Relaxed structures from a DFT study of the reaction O-H* + Ni(acac)2 → O-Ni(acac)* + Hacac (first ligand exchange) on α-cristobalite SiO2(101) with 4.9 single silanols per nm²

They can include metastable forms and reference structures, such as a clean host or a free molecule. Learned potentials proposed many of the starting structures, and made any amorphous part.

A slab (C10H30NiO68Si32), relaxed in r2SCAN+rVV10 with the first 40 atoms held:
141
Lattice="12.8567 0 0 -2.0524 12.6918 0 0 0 27.5" pbc="T T F"
H 7.08 2.814 6
H 3.353 5.987 6
H -0.375 9.16 6
H 8.755 12.333 6
H 1.73 0.184 6.474
H 10.859 3.357 6.474
H 7.132 6.53 6.474
H 3.405 9.703 6.474
O 5.86 1.102 7.332
O 2.133 4.275 7.332
O 11.262 7.448 7.332
O 7.535 10.621 7.332
Si 6.589 2.542 7.355
Si 2.862 5.715 7.355
Si -0.866 8.888 7.355
Si 8.264 12.061 7.355
Si 2.254 0.295 7.843
O 9.267 0.518 7.773
Si 11.383 3.467 7.843
O 5.539 3.691 7.773
Si 7.656 6.64 7.843
O 1.812 6.864 7.773
Si 3.929 9.813 7.843
O 10.941 10.037 7.773
O 0 2.816 7.898
O 9.129 5.989 7.898
O 5.402 9.162 7.898
O 1.675 12.335 7.898
Si 5.232 0.017 8.345
O 2.383 1.84 8.29
Si 1.505 3.19 8.345
O 11.512 5.013 8.29
Si 10.634 6.363 8.345
O 7.785 8.186 8.29
Si 6.907 9.536 8.345
O 4.058 11.358 8.29
O 7.806 2.577 8.414
O 4.078 5.75 8.414
O 0.351 8.923 8.414
O 9.481 12.096 8.414
Si 9.106 1.72 8.849
Si 10.776 11.24 8.846
O 10.407 2.677 8.862
Si 5.375 4.891 8.856
O 6.68 5.843 8.865
Si 1.651 8.069 8.855
O 2.956 9.018 8.864
O -0.772 12.188 8.865
O 5.272 0.628 9.836
O 1.56 3.831 9.821
O 10.634 6.988 9.837
O 6.941 10.156 9.829
O 8.928 1.135 10.34
O 10.538 10.676 10.339
O 5.159 4.325 10.355
O 1.451 7.539 10.371
O 0.117 2.115 11.183
Si 0.885 3.538 11.249
Si 4.639 0.355 11.291
O 9.174 5.346 11.28
Si 9.983 6.748 11.295
O 5.525 8.478 11.28
Si 6.293 9.907 11.28
O 1.809 11.625 11.271
O 3.596 1.55 11.613
O -0.161 4.721 11.58
O 5.266 11.112 11.593
O 8.998 7.968 11.673
Si 9.413 1.354 11.869
Si 5.641 4.497 11.892
Si 1.919 7.691 11.914
Si 11.077 10.862 11.85
O -0.319 10.199 11.985
O 10.891 0.744 12.104
O 7.112 3.868 12.088
O 3.398 7.079 12.121
O 9.522 2.922 12.236
Si 12.438 1.105 12.338
O 5.739 6.05 12.323
O -1.633 12.419 12.261
O 5.795 0.384 12.418
O 2.03 3.537 12.394
Si 8.645 4.272 12.379
O 11.165 6.712 12.403
Si 4.946 7.457 12.399
O 2.002 9.227 12.421
O 7.459 9.947 12.397
Si 1.189 10.629 12.388
Si -0.378 5.833 12.734
O 8.374 0.574 12.818
Si 3.352 2.669 12.754
O 4.603 3.692 12.845
O 0.89 6.833 12.822
Si 8.786 9.116 12.803
Si 5.083 12.226 12.761
O 10.066 10.101 12.852
O -0.201 1.835 13.787
O 5.207 8.196 13.82
O 1.263 11.445 13.787
O 8.757 4.888 13.874
H 0.702 1.796 14.132
H -0.535 4.113 14.147
H 3.277 0.995 14.227
O 3.029 1.93 14.172
O -0.652 5.073 14.152
H 9.633 5.125 14.195
H 5.004 10.544 14.236
O 4.938 11.505 14.196
O 8.627 8.503 14.294
H 3.206 5.542 14.44
H 7.781 8.082 14.482
H -1.012 9.059 14.521
H 4.67 7.97 14.607
H 1.243 10.943 14.625
C 2.921 5.609 15.496
C -0.865 8.801 15.575
H 2.137 4.876 15.677
H 0.402 6.455 15.839
C 2.454 7 15.779
O 3.381 7.89 15.826
H 11.399 7.914 15.783
C 0.592 8.573 15.822
C 1.097 7.278 15.901
O 1.314 9.633 15.875
H 3.805 5.373 16.089
H 5.201 1.412 16.155
H -1.226 9.645 16.165
Ni 3.12 9.672 16.225
H 7.486 10.282 16.197
O 4.909 9.689 16.55
O 2.834 11.43 16.579
C 5.572 10.68 17.019
C 3.708 12.252 17.018
C 5.274 0.97 17.154
C 7.036 10.42 17.184
C 5.029 11.925 17.316
H 4.275 0.982 17.587
H 7.735 0.009 17.687
H 7.188 9.492 17.738
H 7.54 11.24 17.69
H 5.951 1.576 17.751

A slab (C10H30NiO68Si32), relaxed in r2SCAN+rVV10 with the first 40 atoms held:
141
Lattice="12.8567 0 0 -2.0524 12.6918 0 0 0 27.5" pbc="T T F"
H 7.08 2.814 6
H 3.353 5.987 6
H -0.375 9.16 6
H 8.755 12.333 6
H 1.73 0.184 6.474
H 10.859 3.357 6.474
H 7.132 6.53 6.474
H 3.405 9.703 6.474
O 5.86 1.102 7.332
O 2.133 4.275 7.332
O 11.262 7.448 7.332
O 7.535 10.621 7.332
Si 6.589 2.542 7.355
Si 2.862 5.715 7.355
Si -0.866 8.888 7.355
Si 8.264 12.061 7.355
Si 2.254 0.295 7.843
O 9.267 0.518 7.773
Si 11.383 3.467 7.843
O 5.539 3.691 7.773
Si 7.656 6.64 7.843
O 1.812 6.864 7.773
Si 3.929 9.813 7.843
O 10.941 10.037 7.773
O 0 2.816 7.898
O 9.129 5.989 7.898
O 5.402 9.162 7.898
O 1.675 12.335 7.898
Si 5.232 0.017 8.345
O 2.383 1.84 8.29
Si 1.505 3.19 8.345
O 11.512 5.013 8.29
Si 10.634 6.363 8.345
O 7.785 8.186 8.29
Si 6.907 9.536 8.345
O 4.058 11.358 8.29
O 7.806 2.577 8.414
O 4.078 5.75 8.414
O 0.351 8.923 8.414
O 9.481 12.096 8.414
Si 1.648 8.064 8.849
Si 10.779 11.239 8.849
Si 9.108 1.72 8.852
O 10.407 2.678 8.864
Si 5.377 4.893 8.859
O 6.681 5.846 8.864
O 2.953 9.017 8.865
O -0.774 12.193 8.863
O 5.235 0.645 9.842
O 1.523 3.855 9.806
O 10.636 7.006 9.827
O 6.971 10.151 9.825
O 1.426 7.477 10.336
O 10.572 10.67 10.344
O 8.942 1.142 10.353
O 5.187 4.347 10.372
O 0.101 2.156 11.215
Si 0.864 3.586 11.244
Si 4.604 0.378 11.307
O 9.208 5.35 11.267
Si 9.987 6.773 11.285
O 5.482 8.502 11.258
Si 6.288 9.909 11.256
O 1.77 11.652 11.252
O 5.266 11.134 11.507
O -0.174 4.77 11.596
O 3.598 1.573 11.719
O 8.98 7.979 11.653
Si 9.415 1.353 11.888
Si 5.658 4.532 11.914
Si 1.935 7.66 11.86
Si 11.08 10.872 11.867
O 3.408 7.032 12.04
O 7.132 3.918 12.144
O -0.317 10.218 12.063
O 10.893 0.764 12.161
O 9.503 2.917 12.272
O 2.045 3.621 12.336
O 5.766 6.086 12.349
O 2.07 9.221 12.252
O -1.635 12.436 12.251
O 5.776 0.337 12.43
Si 12.45 1.128 12.367
Si 8.677 4.301 12.387
O 11.166 6.772 12.393
Si 4.927 7.466 12.381
O 7.426 9.938 12.399
Si 1.221 10.593 12.354
Si -0.38 5.895 12.745
Si 5.081 12.19 12.715
O 8.368 0.542 12.822
Si 3.329 2.753 12.802
O 0.902 6.877 12.829
Si 8.771 9.121 12.794
O 10.033 10.126 12.841
O 4.625 3.722 12.864
O -0.154 1.822 13.824
O 1.346 11.23 13.84
O 8.861 4.959 13.863
O 5.124 8.117 13.858
H 5.001 9.072 13.967
O 4.942 11.258 14.04
H 0.778 1.873 14.101
H 9.749 5.248 14.11
O 2.822 2.194 14.23
O -0.708 5.175 14.168
H 2.231 11.36 14.2
H -0.412 4.264 14.274
O 8.62 8.494 14.277
H 7.79 8.043 14.464
H 3.342 1.714 14.897
H 5.081 11.66 14.918
H 6.719 4.97 15.138
H 7.573 12.682 15.21
H 4.987 4.556 15.333
H -0.907 12.403 15.301
H 10.126 1.68 15.443
H 8.422 3.33 15.597
C 5.988 4.431 15.739
C 9.515 0.873 15.841
C 7.673 2.576 15.787
C 6.334 2.979 15.834
C 8.072 1.258 15.93
O 5.345 2.186 15.988
O 7.266 0.277 16.163
Ni 5.442 0.391 16.282
O 3.618 0.473 16.275
H 3.235 8.656 16.312
C -0.688 12.521 16.367
H 1.15 0.863 16.64
O 3.475 11.292 16.632
C 0.758 12.212 16.572
H 6.003 4.856 16.748
H 9.877 0.608 16.838
H -1.33 11.841 16.921
C 2.492 10.538 16.951
C 1.161 10.948 16.991
C 2.865 9.116 17.233
H 0.401 10.22 17.233
H 2.02 8.539 17.601
H 3.681 9.087 17.956

A slab (C10H30NiO68Si32), relaxed in r2SCAN+rVV10 with the first 40 atoms held:
141
Lattice="12.8567 0 0 -2.0524 12.6918 0 0 0 27.5" pbc="T T F"
H 7.08 2.814 6
H 3.353 5.987 6
H -0.375 9.16 6
H 8.755 12.333 6
H 1.73 0.184 6.474
H 10.859 3.357 6.474
H 7.132 6.53 6.474
H 3.405 9.703 6.474
O 5.86 1.102 7.332
O 2.133 4.275 7.332
O 11.262 7.448 7.332
O 7.535 10.621 7.332
Si 6.589 2.542 7.355
Si 2.862 5.715 7.355
Si -0.866 8.888 7.355
Si 8.264 12.061 7.355
Si 2.254 0.295 7.843
O 9.267 0.518 7.773
Si 11.383 3.467 7.843
O 5.539 3.691 7.773
Si 7.656 6.64 7.843
O 1.812 6.864 7.773
Si 3.929 9.813 7.843
O 10.941 10.037 7.773
O 0 2.816 7.898
O 9.129 5.989 7.898
O 5.402 9.162 7.898
O 1.675 12.335 7.898
Si 5.232 0.017 8.345
O 2.383 1.84 8.29
Si 1.505 3.19 8.345
O 11.512 5.013 8.29
Si 10.634 6.363 8.345
O 7.785 8.186 8.29
Si 6.907 9.536 8.345
O 4.058 11.358 8.29
O 7.806 2.577 8.414
O 4.078 5.75 8.414
O 0.351 8.923 8.414
O 9.481 12.096 8.414
Si 9.107 1.721 8.847
Si 10.776 11.239 8.849
O 10.408 2.678 8.862
Si 5.374 4.888 8.851
O 6.678 5.843 8.865
Si 1.655 8.069 8.859
O 2.955 9.023 8.863
O -0.773 12.188 8.865
O 5.269 0.646 9.827
O 1.558 3.837 9.82
O 10.635 6.994 9.835
O 6.908 10.159 9.828
O 8.935 1.139 10.342
O 5.156 4.274 10.329
O 10.538 10.682 10.345
O 1.494 7.541 10.381
O 0.111 2.142 11.195
Si 4.626 0.39 11.278
Si 0.883 3.564 11.25
O 9.145 5.392 11.286
Si 9.975 6.78 11.293
Si 6.277 9.958 11.298
O 1.802 11.658 11.269
O 5.501 8.537 11.352
O 3.577 1.583 11.59
O -0.156 4.754 11.574
O 5.269 11.184 11.597
O 9.007 8.015 11.659
Si 9.426 1.393 11.862
Si 5.649 4.483 11.856
Si 1.941 7.716 11.932
Si 11.077 10.878 11.857
O -0.316 10.223 11.993
O 10.892 0.767 12.12
O 7.116 3.848 12.07
O 9.551 2.966 12.197
O 5.762 6.05 12.197
O 3.413 7.115 12.211
Si 12.441 1.125 12.347
O -1.634 12.438 12.257
O 5.783 0.445 12.401
O 2.027 3.567 12.397
Si 8.638 4.291 12.366
O 11.155 6.73 12.405
Si 4.985 7.446 12.436
O 2.007 9.26 12.416
O 7.479 10.021 12.372
Si 1.193 10.658 12.388
Si 3.35 2.694 12.742
Si -0.377 5.865 12.731
O 8.372 0.652 12.83
O 4.605 3.713 12.834
O 0.884 6.87 12.822
Si 8.775 9.155 12.795
Si 5.08 12.303 12.754
O 10.073 10.119 12.87
O -0.193 1.845 13.8
O 1.268 11.477 13.788
O 8.731 4.877 13.875
O 5.377 7.998 13.903
H 0.716 1.82 14.133
H -0.535 4.144 14.145
H 3.259 0.996 14.185
O 3.04 1.941 14.156
O -0.635 5.106 14.153
H 9.588 5.185 14.186
O 4.926 11.523 14.152
O 8.547 8.521 14.269
H 7.654 8.181 14.416
H 3.268 5.578 14.468
H -0.943 9.173 14.501
H 1.276 10.969 14.623
H 4.762 7.954 14.658
H 5.192 11.942 14.98
C 2.934 5.64 15.509
C -0.811 8.886 15.549
H 2.129 4.922 15.648
H 11.44 8 15.727
H 0.419 6.518 15.804
C 2.479 7.037 15.786
C 0.639 8.633 15.809
C 1.123 7.331 15.884
O 3.415 7.914 15.855
O 1.376 9.684 15.879
H 5.196 1.421 16.096
H 3.786 5.385 16.14
H -1.169 9.717 16.158
H 7.557 10.124 16.215
Ni 3.175 9.691 16.256
O 4.951 9.664 16.649
O 2.915 11.459 16.61
C 5.658 10.664 16.993
C 3.816 12.291 16.953
C 5.4 1.016 17.091
C 7.114 10.372 17.185
C 5.164 11.966 17.15
H 7.898 0.054 17.458
H 4.461 1.041 17.644
H 6.14 1.646 17.58
H 7.647 11.217 17.614
H 7.231 9.495 17.822

A slab (C10H30NiO68Si32), relaxed in r2SCAN+rVV10 with the first 40 atoms held:
141
Lattice="12.8567 0 0 -2.0524 12.6918 0 0 0 27.5" pbc="T T F"
H 7.08 2.814 6
H 3.353 5.987 6
H -0.375 9.16 6
H 8.755 12.333 6
H 1.73 0.184 6.474
H 10.859 3.357 6.474
H 7.132 6.53 6.474
H 3.405 9.703 6.474
O 5.86 1.102 7.332
O 2.133 4.275 7.332
O 11.262 7.448 7.332
O 7.535 10.621 7.332
Si 6.589 2.542 7.355
Si 2.862 5.715 7.355
Si -0.866 8.888 7.355
Si 8.264 12.061 7.355
Si 2.254 0.294 7.843
O 9.266 0.518 7.774
Si 11.383 3.467 7.843
O 5.539 3.691 7.774
Si 7.656 6.64 7.843
O 1.812 6.864 7.774
Si 3.929 9.813 7.843
O 10.942 10.037 7.774
O 0 2.816 7.898
O 9.129 5.989 7.898
O 5.402 9.162 7.898
O 1.675 12.335 7.898
Si 5.232 0.017 8.345
O 2.383 1.84 8.29
Si 1.505 3.19 8.345
O 11.512 5.013 8.29
Si 10.634 6.363 8.345
O 7.785 8.186 8.29
Si 6.907 9.536 8.345
O 4.058 11.358 8.29
O 7.806 2.577 8.414
O 4.078 5.75 8.414
O 0.351 8.923 8.414
O 9.48 12.096 8.414
Si 9.106 1.72 8.849
Si 10.776 11.24 8.847
O 10.408 2.677 8.863
Si 5.375 4.891 8.856
O 6.68 5.843 8.865
Si 1.65 8.068 8.856
O 2.956 9.018 8.864
O -0.773 12.188 8.866
O 5.272 0.629 9.836
O 1.561 3.831 9.822
O 10.635 6.988 9.837
O 6.942 10.157 9.829
O 8.926 1.137 10.342
O 10.539 10.676 10.34
O 5.158 4.324 10.355
O 1.45 7.538 10.371
O 0.124 2.112 11.184
Si 4.642 0.354 11.292
Si 0.89 3.537 11.251
O 9.185 5.34 11.28
Si 9.989 6.745 11.296
O 5.533 8.473 11.278
Si 6.297 9.904 11.282
O 1.815 11.623 11.273
O 3.598 1.547 11.618
O -0.158 4.717 11.583
O 5.269 11.105 11.601
O 9.001 7.962 11.675
Si 9.416 1.351 11.869
Si 5.646 4.494 11.891
Si 1.923 7.688 11.912
Si 11.082 10.86 11.85
O -0.314 10.198 11.983
O 10.895 0.741 12.096
O 7.117 3.865 12.079
O 3.403 7.075 12.113
O 9.526 2.918 12.242
Si 12.441 1.102 12.337
O 5.746 6.048 12.32
O -1.629 12.417 12.263
O 5.802 0.385 12.415
O 2.035 3.536 12.395
Si 8.648 4.268 12.378
O 11.172 6.712 12.403
Si 4.951 7.453 12.396
O 2.006 9.223 12.421
O 7.465 9.943 12.397
Si 1.194 10.625 12.389
Si -0.372 5.832 12.736
O 8.381 0.567 12.82
Si 3.358 2.669 12.757
O 4.609 3.69 12.846
O 0.898 6.827 12.824
Si 8.792 9.112 12.803
Si 5.085 12.224 12.765
O 10.072 10.097 12.852
O -0.205 1.831 13.788
O 5.208 8.19 13.818
O 1.267 11.439 13.789
O 8.752 4.889 13.873
H 0.695 1.787 14.141
H -0.533 4.113 14.149
H 3.287 1.001 14.236
O 3.036 1.934 14.177
O -0.647 5.073 14.155
H 9.628 5.118 14.202
O 4.931 11.512 14.202
O 8.635 8.499 14.295
H 5.008 10.552 14.252
H 3.165 5.558 14.415
H 7.801 8.052 14.477
H 4.663 7.97 14.601
H -1.051 9.192 14.617
H 1.244 10.939 14.628
C 2.879 5.617 15.47
H 2.089 4.891 15.644
C -0.886 8.84 15.64
H 0.368 6.479 15.844
C 2.423 7.01 15.766
O 3.357 7.893 15.807
H 11.381 7.937 15.78
C 0.573 8.595 15.847
C 1.07 7.297 15.903
O 1.305 9.65 15.895
H 3.761 5.369 16.063
H 5.173 1.4 16.236
Ni 3.114 9.671 16.228
H 7.484 10.189 16.194
H -1.238 9.627 16.308
O 4.906 9.671 16.534
O 2.846 11.427 16.604
C 5.581 10.648 17.015
C 3.73 12.233 17.05
C 5.305 0.95 17.224
C 7.042 10.366 17.179
C 5.051 11.893 17.332
H 4.331 0.957 17.714
H 7.563 11.191 17.659
H 5.712 12.655 17.717
H 6.013 1.552 17.789
H 7.18 9.453 17.76

A slab (C5H22NiO66Si32), relaxed in r2SCAN+rVV10 with the first 40 atoms held:
126
Lattice="12.8567 0 0 -2.0524 12.6918 0 0 0 27.5" pbc="T T F"
H 7.08 2.814 6
H 3.353 5.987 6
H -0.375 9.16 6
H 8.755 12.333 6
H 1.73 0.184 6.474
H 10.859 3.357 6.474
H 7.132 6.53 6.474
H 3.405 9.703 6.474
O 5.86 1.102 7.332
O 2.133 4.275 7.332
O 11.262 7.448 7.332
O 7.535 10.621 7.332
Si 6.589 2.542 7.355
Si 2.862 5.715 7.355
Si -0.866 8.888 7.355
Si 8.264 12.061 7.355
Si 2.254 0.295 7.843
O 9.267 0.518 7.773
Si 11.383 3.467 7.843
O 5.539 3.691 7.773
Si 7.656 6.64 7.843
O 1.812 6.864 7.773
Si 3.929 9.813 7.843
O 10.941 10.037 7.773
O 0 2.816 7.898
O 9.129 5.989 7.898
O 5.402 9.162 7.898
O 1.675 12.335 7.898
Si 5.232 0.017 8.345
O 2.383 1.84 8.29
Si 1.505 3.19 8.345
O 11.512 5.013 8.29
Si 10.634 6.363 8.345
O 7.785 8.186 8.29
Si 6.907 9.536 8.345
O 4.058 11.358 8.29
O 7.806 2.577 8.414
O 4.078 5.75 8.414
O 0.351 8.923 8.414
O 9.481 12.096 8.414
Si 9.104 1.72 8.852
O 10.407 2.675 8.864
Si 5.376 4.889 8.851
O 6.678 5.848 8.864
Si 1.651 8.065 8.855
O 2.955 9.018 8.862
Si 10.784 11.238 8.858
O -0.778 12.201 8.86
O 5.262 0.707 9.79
O 1.53 3.825 9.829
O 10.653 7 9.827
O 6.878 10.178 9.833
O 5.181 4.29 10.339
O 8.916 1.156 10.36
O 1.463 7.488 10.353
O 10.624 10.672 10.364
O 1.713 11.72 11.127
Si 4.531 0.447 11.197
O 0.01 2.215 11.242
O 9.143 5.38 11.241
Si 0.844 3.605 11.266
Si 9.963 6.779 11.262
O 5.454 8.543 11.312
Si 6.236 9.959 11.296
O 3.509 1.657 11.501
O -0.144 4.844 11.579
O 8.969 8.01 11.584
O 5.217 11.163 11.677
Si 9.376 1.393 11.895
Si 5.623 4.509 11.88
Si 1.915 7.753 11.89
Si -1.758 10.907 11.903
O 10.834 0.78 12.183
O 7.101 3.919 12.156
O 5.733 6.08 12.22
O 3.369 7.114 12.182
O 2.052 9.32 12.209
O -0.284 10.347 12.201
O 5.717 0.533 12.3
O 9.49 2.962 12.257
O -1.695 12.483 12.254
Si 12.386 1.163 12.385
O 1.978 3.587 12.422
Si 8.64 4.331 12.376
O 11.109 6.774 12.406
Si 4.923 7.463 12.409
O 7.428 10.001 12.392
Si 1.287 10.745 12.384
Si 3.308 2.706 12.721
Si -0.394 5.95 12.736
Si 8.752 9.132 12.735
Si 4.952 12.375 12.712
O 8.31 0.62 12.848
O 4.569 3.72 12.822
O 0.84 6.989 12.84
O 10.028 10.117 12.837
O 1.746 11.525 13.7
O -0.221 1.85 13.847
O 8.869 5.017 13.841
O 5.172 8.05 13.902
H 3.338 0.96 14.121
O 3.02 1.879 14.091
H 6.096 8.184 14.15
H 0.685 1.774 14.178
H -0.383 4.285 14.234
H 9.776 4.978 14.172
O -0.69 5.196 14.155
O 8.403 8.395 14.151
O 4.54 11.789 14.212
H 8.723 7.492 14.26
Ni 2.973 10.717 14.827
H 5.223 11.378 14.763
O 1.654 9.607 15.334
H 0.69 6.848 15.709
H -0.301 8.295 15.924
O 4.251 10.079 15.947
C 1.797 8.615 16.125
C 0.575 7.765 16.292
H 6.209 8.535 16.719
C 4.142 9.031 16.677
C 2.978 8.286 16.795
H 0.435 7.482 17.335
H 2.98 7.414 17.433
C 5.384 8.656 17.423
H 5.254 7.737 17.989
H 5.658 9.465 18.104

A slab (C5H22NiO66Si32), relaxed in r2SCAN+rVV10 with the first 40 atoms held:
126
Lattice="12.8567 0 0 -2.0524 12.6918 0 0 0 27.5" pbc="T T F"
H 7.08 2.814 6
H 3.353 5.987 6
H -0.375 9.16 6
H 8.755 12.333 6
H 1.73 0.184 6.474
H 10.859 3.357 6.474
H 7.132 6.53 6.474
H 3.405 9.703 6.474
O 5.86 1.102 7.332
O 2.133 4.275 7.332
O 11.262 7.448 7.332
O 7.535 10.621 7.332
Si 6.589 2.542 7.355
Si 2.862 5.715 7.355
Si -0.866 8.888 7.355
Si 8.264 12.061 7.355
Si 2.254 0.295 7.843
O 9.267 0.518 7.773
Si 11.383 3.467 7.843
O 5.539 3.691 7.773
Si 7.656 6.64 7.843
O 1.812 6.864 7.773
Si 3.929 9.813 7.843
O 10.941 10.037 7.773
O 0 2.816 7.898
O 9.129 5.989 7.898
O 5.402 9.162 7.898
O 1.675 12.335 7.898
Si 5.232 0.017 8.345
O 2.383 1.84 8.29
Si 1.505 3.19 8.345
O 11.512 5.013 8.29
Si 10.634 6.363 8.345
O 7.785 8.186 8.29
Si 6.907 9.536 8.345
O 4.058 11.358 8.29
O 7.806 2.577 8.414
O 4.078 5.75 8.414
O 0.351 8.923 8.414
O 9.481 12.096 8.414
Si 9.104 1.72 8.853
O 10.407 2.675 8.864
Si 5.376 4.889 8.851
O 6.678 5.848 8.864
Si 1.651 8.065 8.856
O 2.955 9.018 8.862
Si 10.784 11.238 8.857
O -0.778 12.2 8.861
O 5.265 0.709 9.788
O 1.528 3.823 9.83
O 10.654 6.998 9.827
O 6.879 10.18 9.832
O 5.18 4.288 10.338
O 8.914 1.155 10.361
O 1.466 7.493 10.356
O 10.619 10.671 10.363
O 1.712 11.719 11.112
Si 4.531 0.446 11.193
O 0.005 2.217 11.246
O 9.148 5.375 11.242
Si 0.843 3.604 11.268
Si 9.965 6.776 11.262
O 5.456 8.539 11.304
Si 6.235 9.956 11.294
O 3.508 1.655 11.497
O -0.139 4.848 11.583
O 8.968 8.005 11.583
O 5.215 11.157 11.677
Si 9.372 1.389 11.897
Si 5.621 4.506 11.88
Si 1.914 7.76 11.894
Si -1.762 10.906 11.9
O 10.831 0.777 12.185
O 7.101 3.92 12.156
O 5.729 6.077 12.22
O 3.369 7.123 12.19
O 2.05 9.327 12.214
O -0.287 10.346 12.192
O 5.715 0.529 12.298
O 9.486 2.957 12.263
O -1.699 12.482 12.252
Si 12.383 1.162 12.387
O 1.978 3.583 12.424
Si 8.64 4.328 12.377
O 11.11 6.776 12.407
Si 4.926 7.464 12.407
O 7.428 9.996 12.391
Si 1.281 10.753 12.374
Si 3.308 2.7 12.72
Si -0.392 5.952 12.74
Si 8.751 9.128 12.733
Si 4.948 12.368 12.713
O 8.306 0.612 12.849
O 4.569 3.715 12.821
O 0.839 6.995 12.844
O 10.027 10.113 12.836
O 1.734 11.552 13.682
O 8.869 5.017 13.841
O -0.223 1.844 13.85
O 5.191 8.056 13.897
H 3.332 0.945 14.106
O 3.024 1.868 14.087
H 6.12 8.182 14.134
O 8.401 8.39 14.149
H 0.684 1.767 14.18
H -0.378 4.292 14.242
H 9.776 4.978 14.172
O -0.696 5.198 14.157
O 4.528 11.778 14.211
H 8.719 7.486 14.256
Ni 2.941 10.727 14.816
H 5.207 11.351 14.755
O 1.597 9.641 15.305
H -0.238 8.054 15.441
O 4.198 10.051 15.936
C 1.725 8.612 16.05
H 0.678 6.747 16.231
C 0.469 7.816 16.233
C 4.075 8.973 16.618
C 2.905 8.23 16.693
H 6.132 8.438 16.659
H 0.015 8.071 17.194
H 2.898 7.327 17.287
C 5.305 8.559 17.362
H 5.156 7.629 17.905
H 5.591 9.346 18.063

A slab (C5H22NiO66Si32), relaxed in r2SCAN+rVV10 with the first 40 atoms held:
126
Lattice="12.8567 0 0 -2.0524 12.6918 0 0 0 27.5" pbc="T T F"
H 7.08 2.814 6
H 3.353 5.987 6
H -0.375 9.16 6
H 8.755 12.333 6
H 1.73 0.184 6.474
H 10.859 3.357 6.474
H 7.132 6.53 6.474
H 3.405 9.703 6.474
O 5.86 1.102 7.332
O 2.133 4.275 7.332
O 11.262 7.448 7.332
O 7.535 10.621 7.332
Si 6.589 2.542 7.355
Si 2.862 5.715 7.355
Si -0.866 8.888 7.355
Si 8.264 12.061 7.355
Si 2.254 0.295 7.843
O 9.267 0.518 7.773
Si 11.383 3.467 7.843
O 5.539 3.691 7.773
Si 7.656 6.64 7.843
O 1.812 6.864 7.773
Si 3.929 9.813 7.843
O 10.941 10.037 7.773
O 0 2.816 7.898
O 9.129 5.989 7.898
O 5.402 9.162 7.898
O 1.675 12.335 7.898
Si 5.232 0.017 8.345
O 2.383 1.84 8.29
Si 1.505 3.19 8.345
O 11.512 5.013 8.29
Si 10.634 6.363 8.345
O 7.785 8.186 8.29
Si 6.907 9.536 8.345
O 4.058 11.358 8.29
O 7.806 2.577 8.414
O 4.078 5.75 8.414
O 0.351 8.923 8.414
O 9.481 12.096 8.414
Si 9.104 1.72 8.853
O 10.407 2.674 8.864
Si 5.374 4.889 8.85
O 6.678 5.846 8.866
Si 1.65 8.065 8.851
O 2.956 9.016 8.863
Si 10.786 11.239 8.856
O -0.777 12.202 8.86
O 5.271 0.71 9.789
O 1.54 3.829 9.826
O 10.638 6.99 9.834
O 6.888 10.161 9.84
O 5.159 4.293 10.336
O 1.443 7.489 10.345
O 8.919 1.147 10.359
O 10.645 10.671 10.363
O 1.766 11.69 11.125
Si 4.56 0.429 11.2
O 0.025 2.211 11.226
Si 0.86 3.599 11.265
O 9.167 5.376 11.294
Si 9.98 6.778 11.291
O 5.474 8.523 11.343
Si 6.274 9.929 11.313
O 3.522 1.619 11.524
O -0.125 4.833 11.593
O 8.995 8.012 11.631
O 5.243 11.128 11.692
Si 9.4 1.379 11.89
Si 5.636 4.476 11.87
Si 1.936 7.726 11.87
Si -1.716 10.915 11.893
O 7.11 3.858 12.083
O 3.39 7.062 12.099
O 10.861 0.759 12.157
O 5.762 6.04 12.247
O 2.099 9.288 12.217
O -0.242 10.342 12.182
O -1.644 12.493 12.237
O 5.752 0.513 12.298
O 9.509 2.944 12.258
Si 12.409 1.156 12.368
O 1.999 3.568 12.417
Si 8.63 4.298 12.385
O 11.149 6.768 12.409
Si 4.936 7.412 12.4
O 7.462 9.974 12.406
Si 1.331 10.716 12.374
Si 3.322 2.685 12.727
Si -0.362 5.94 12.75
Si 4.986 12.355 12.706
O 4.591 3.688 12.823
O 0.878 6.976 12.845
Si 8.813 9.148 12.781
O 10.075 10.15 12.84
O 8.345 0.592 12.852
O 1.797 11.486 13.699
O -0.215 1.844 13.832
O 8.728 4.925 13.879
O 5.237 7.903 13.92
H 3.352 0.962 14.149
O 3.027 1.876 14.108
H 0.69 1.777 14.169
H -0.411 4.264 14.231
O -0.615 5.206 14.183
H 9.602 5.174 14.199
O 4.569 11.755 14.21
O 8.667 8.49 14.255
H 4.84 8.715 14.259
H 7.946 7.86 14.358
Ni 3.024 10.641 14.784
H 5.28 11.433 14.781
O 1.684 9.569 15.315
H 0.539 6.978 15.644
O 4.322 9.897 15.822
H -0.341 8.426 16.129
C 1.783 8.613 16.154
C 0.533 7.816 16.347
H 6.12 8.123 16.609
C 4.16 8.915 16.648
C 2.953 8.271 16.846
H 0.476 7.408 17.354
C 5.406 8.488 17.352
H 2.915 7.445 17.54
H 5.864 9.344 17.849
H 5.212 7.702 18.076
